Relaxed structures from a DFT study of a free-standing 0.78 nm diameter [001] nanowire of TiAl (P4/mmm); indices of the four-atom cell, 12 atoms per repeat

They can include metastable forms, forms that only their symmetry keeps from distorting, and reference structures, such as a clean host or a free molecule. Many lattices were held, and may come from another functional.

A wire (6 Al and 6 Ti atoms), relaxed in PBEsol:
12
Lattice="4.0631 0 0 0 17.3 0 0 -8.65 14.9822" pbc="T F F"
Ti 2.032 2.904 5.037
Ti 2.032 5.746 5.037
Al 0 4.325 6.096
Al 0 1.557 6.159
Al 0 7.093 6.159
Ti 2.032 2.854 7.491
Ti 2.032 5.796 7.491
Al 0 1.557 8.823
Al 0 7.093 8.823
Al 0 4.325 8.887
Ti 2.032 2.904 9.945
Ti 2.032 5.746 9.945

A wire (6 Al and 6 Ti atoms), relaxed in r2SCAN:
12
Lattice="4.0631 0 0 0 17.3 0 0 -8.65 14.9822" pbc="T F F"
Ti 2.032 2.919 4.878
Ti 2.032 5.732 4.878
Al 0 4.325 6.112
Al 0 1.597 6.157
Al 0 7.054 6.157
Ti 2.032 2.852 7.49
Ti 2.031 5.798 7.492
Al 0 1.596 8.825
Al 0 7.053 8.825
Al 0 4.325 8.87
Ti 2.032 2.918 10.104
Ti 2.032 5.731 10.104
